Relaxed structures: P42/mnm MgF2(100) on F-43m HoNiSb(110)

2 cells of MgF2(100) on 1 of HoNiSb(110), with [010] along [1-10]; the film is strained by +3.6% and −3.3% in the plane and +0.6% along its normal. The learned potential PET-MAD placed the film on the substrate, for up to three pairs of terminations. DFT then relaxed up to 6 Å on each side of the interface, with the rest of the substrate held and the rest of the film rigid, and the same atoms of each slab alone.

The interface (32 F, 10 Ho, 16 Mg, 10 Ni and 10 Sb atoms), relaxed in r2SCAN+rVV10:
78
Lattice="4.4356 0 0 0 6.2729 0 0 0 53.76" pbc="T T F"
Sb 2.218 0.062 6.866
Ho 2.215 3.187 6.923
Ni 4.432 1.501 7.118
Sb 4.433 3.149 9.162
Ni 2.217 4.68 9.18
Ho 0 6.272 9.186
Sb 2.218 0 11.421
Ni 0 1.568 11.421
Ho 2.218 3.136 11.421
Ho 0 0 13.639
Sb 0 3.136 13.639
Ni 2.218 4.705 13.639
Sb 2.218 0 15.856
Ni 0 1.568 15.856
Ho 2.218 3.136 15.856
Ho 0 0 18.074
Sb 0 3.136 18.074
Ni 2.218 4.705 18.074
Sb 2.218 0 20.292
Ni 0 1.568 20.292
Ho 2.218 3.136 20.292
Sb 4.433 3.134 22.493
Ni 2.231 4.722 22.493
Ho 0.017 6.271 22.526
Ho 2.205 3.145 24.68
Sb 2.276 0.031 24.771
Ni 0.022 1.519 24.751
Ni 2.262 4.674 26.737
Sb 4.364 3.216 26.879
Ho 0.259 0.089 27.086
F 1.506 1.253 28.726
F 1.276 5.009 28.939
Mg 2.13 3.136 29.302
Mg 2.32 6.268 29.928
F 3.28 1.593 30.44
F 3.263 4.663 30.44
F 1.033 3.118 31.022
F 0.999 0.024 31.265
Mg 0.08 4.668 31.946
Mg 0.063 1.613 31.972
F 3.538 0.002 32.801
F 3.599 3.147 32.844
F 1.359 1.594 33.437
F 1.361 4.695 33.425
Mg 2.277 0.01 34.298
Mg 2.277 3.146 34.298
F 3.162 1.575 35.185
F 3.162 4.711 35.185
F 0.942 0.007 35.713
F 0.942 3.143 35.713
Mg 0.059 1.578 36.602
Mg 0.059 4.714 36.602
F 3.612 0.012 37.493
F 3.612 3.148 37.493
F 1.391 1.581 38.022
F 1.391 4.718 38.022
Mg 2.277 0.01 38.91
Mg 2.277 3.146 38.91
F 3.162 1.575 39.797
F 3.162 4.711 39.797
F 0.942 0.007 40.325
F 0.942 3.143 40.325
Mg 0.059 1.578 41.214
Mg 0.059 4.714 41.214
F 3.589 0.009 42.091
F 3.589 3.145 42.091
F 1.367 1.576 42.669
F 1.367 4.713 42.669
Mg 2.278 0.008 43.538
Mg 2.278 3.144 43.538
F 3.218 1.576 44.391
F 3.218 4.712 44.391
F 1.054 0.009 45.061
F 1.054 3.146 45.061
Mg 4.429 1.576 45.899
Mg 4.429 4.712 45.899
F 3.811 0.006 46.836
F 3.811 3.143 46.836

The strained slab of P42/mnm MgF2(100) alone (32 F and 16 Mg atoms), relaxed in r2SCAN+rVV10:
48
Lattice="4.4356 0 0 0 6.2729 0 0 0 32" pbc="T T F"
F 1.63 1.599 6.935
F 1.63 4.736 6.935
Mg 2.258 0.031 7.856
Mg 2.258 3.168 7.856
F 3.321 1.599 8.695
F 3.321 4.736 8.695
F 1.049 0.031 9.364
F 1.049 3.168 9.364
Mg 0.111 1.599 10.212
Mg 0.111 4.736 10.212
F 3.635 0.031 11.085
F 3.635 3.168 11.085
F 1.418 1.6 11.666
F 1.418 4.736 11.666
Mg 2.325 0.032 12.542
Mg 2.325 3.168 12.542
F 3.209 1.597 13.429
F 3.209 4.733 13.429
F 0.989 0.029 13.957
F 0.989 3.166 13.957
Mg 0.107 1.6 14.847
Mg 0.107 4.737 14.847
F 3.659 0.034 15.737
F 3.659 3.171 15.737
F 1.438 1.604 16.266
F 1.438 4.74 16.266
Mg 2.325 0.032 17.154
Mg 2.325 3.168 17.154
F 3.209 1.597 18.041
F 3.209 4.733 18.041
F 0.989 0.029 18.569
F 0.989 3.166 18.569
Mg 0.107 1.6 19.459
Mg 0.107 4.737 19.459
F 3.637 0.031 20.335
F 3.637 3.168 20.335
F 1.414 1.599 20.913
F 1.414 4.735 20.913
Mg 2.326 0.03 21.782
Mg 2.326 3.167 21.782
F 3.265 1.598 22.635
F 3.265 4.735 22.635
F 1.102 0.032 23.305
F 1.102 3.168 23.305
Mg 0.041 1.598 24.143
Mg 0.041 4.734 24.143
F 3.858 0.029 25.08
F 3.858 3.165 25.08
